Relaxed surfaces of BaMg2S3 (Immm)

Miller indices refer to the conventional cell with roughly a = 4.1 Å, b = 5.2 Å, c = 13.1 Å. A slab's termination, or an adsorbate's site, needn't be the most stable one. Unless it was free, the lattice is the bulk crystal's, which may come from another functional.

A (010) slab (5 Ba, 10 Mg and 15 S atoms), relaxed in r2SCAN:
30
Lattice="4.1028 0 0 0 12.9862 0 0 0 26.2281" pbc="T T F"
S 2.051 2.582 7.758
S 2.051 10.404 7.758
Mg 0 4.071 8.012
S 0 6.493 8.024
Mg 0 8.916 8.012
Ba 0 0 8.109
Mg 2.051 2.482 10.436
Mg 2.051 10.504 10.436
S 2.051 0 10.488
S 0 3.843 10.523
Ba 2.051 6.493 10.464
S 0 9.143 10.523
Ba 0 0 13.114
S 2.051 2.559 13.114
Mg 0 4.014 13.114
S 0 6.493 13.114
Mg 0 8.972 13.114
S 2.051 10.427 13.114
S 2.051 0 15.74
S 0 3.843 15.705
S 0 9.143 15.705
Mg 2.051 2.482 15.792
Ba 2.051 6.493 15.764
Mg 2.051 10.504 15.792
Ba 0 0 18.12
Mg 0 4.071 18.216
S 0 6.493 18.204
Mg 0 8.916 18.216
S 2.051 2.582 18.47
S 2.051 10.404 18.47

A (011) slab (6 Ba, 12 Mg and 18 S atoms), relaxed in r2SCAN:
36
Lattice="7.2914 0 0 -2.3086 7.8741 0 0 0 30.3158" pbc="T T F"
Ba 4.734 7.788 8.353
S 4.146 1.134 8.746
S 3.034 5.221 8.798
Mg 2.634 2.916 9.533
Mg 1.373 6.784 9.632
S 0.373 2.185 10.263
S -0.859 6.222 10.342
Mg 5.393 1.644 11.113
Mg 4.242 5.458 11.145
S 3.58 3.175 11.811
S 2.504 7.157 11.809
Ba 1.826 0.537 12.745
Ba 0.679 4.476 12.75
S 6.274 1.86 13.67
S 5.111 5.753 13.706
Mg 4.432 3.429 14.28
Mg 3.282 7.382 14.26
S 2.219 2.788 15.158
S 1.065 6.725 15.158
Mg 0.006 2.148 16.036
Mg -1.152 6.069 16.056
S 5.456 3.717 16.645
S 4.311 7.698 16.61
Ba 3.759 1.101 17.566
Ba 2.613 5.04 17.571
S 0.858 2.402 18.505
S -0.374 6.294 18.507
Mg 0.196 0.119 19.171
Mg -0.954 3.933 19.202
S 2.988 7.229 19.974
S 4.065 3.392 20.053
Mg 0.757 6.667 20.684
Mg 1.805 2.661 20.783
S 1.405 0.355 21.518
S 0.292 4.443 21.57
Ba 4.687 5.663 21.963

A (001) slab (2 Ba, 4 Mg and 6 S atoms), relaxed in r2SCAN with the first 6 atoms held:
12
Lattice="4.1028 0 0 0 5.2141 0 0 0 26.3172" pbc="T T F"
Mg 2.051 2.607 10.369
S 2.051 0 10.493
S 0 2.607 11.801
Mg 0 0 11.924
S 0 0 14.393
Ba 2.051 2.607 14.393
S 2.051 2.607 7.894
Ba 0 0 8.051
S 0 2.607 16.934
Mg 0 0 16.961
Mg 2.051 2.607 18.231
S 2.051 0 18.4

A (103) slab (10 Ba, 20 Mg and 30 S atoms), relaxed in r2SCAN:
60
Lattice="9.3183 0 0 2.9175 10.0117 0 0 0 30.6889" pbc="T T F"
S 1.807 2.16 8.055
S 6.101 0.952 9.032
S 7.752 5.868 9.017
Ba 9.313 0.281 9.39
Mg 3.715 1.61 9.366
Mg 6.792 3.439 9.375
Ba 10.667 4.732 9.395
Mg 8.32 8.446 9.364
S 4.527 4.294 9.649
S 5.933 8.956 9.645
Mg 5.572 6.522 9.814
S 10.258 7.891 10.736
S 8.568 2.92 10.997
S 3.44 1.713 11.962
Mg 4.247 4.187 12.14
Mg 5.701 9.208 12.128
S 4.95 6.707 12.192
Ba 6.57 0.776 12.353
Ba 8.138 5.801 12.43
Mg 2.577 7.406 12.535
Mg 1.108 2.381 12.591
S 1.901 4.871 12.66
S 3.357 9.889 12.65
S 7.468 8.706 13.818
S 5.96 3.671 13.869
S 0.739 2.502 15.049
S 2.187 7.506 15.016
Mg 1.556 4.968 15.14
Mg 3.016 9.991 15.132
Ba 3.899 1.579 15.344
Ba 5.358 6.585 15.344
Mg 9.16 8.202 15.549
S 7.059 0.656 15.64
Mg 7.699 3.179 15.557
S 8.528 5.664 15.673
S 4.756 9.499 16.82
S 3.248 4.464 16.871
S 7.358 3.281 18.038
S 8.814 8.299 18.029
Mg 6.69 0.777 18.098
Mg 8.138 5.764 18.154
Ba 1.228 2.382 18.336
Ba 2.578 7.369 18.259
S 5.765 6.463 18.497
Mg 6.468 8.983 18.549
Mg 5.014 3.962 18.561
S 4.358 1.445 18.726
S 8.548 0.239 19.692
S 9.776 5.279 19.953
Mg 5.143 6.649 20.875
S 4.782 4.214 21.044
S 6.188 8.876 21.04
Mg 4.083 1.549 21.323
Ba 7.803 2.878 21.299
Mg 2.396 4.724 21.325
Ba 9.367 8.438 21.294
Mg 3.923 9.732 21.314
S 1.697 2.207 21.657
S 2.964 7.302 21.672
S 5.991 0.999 22.634
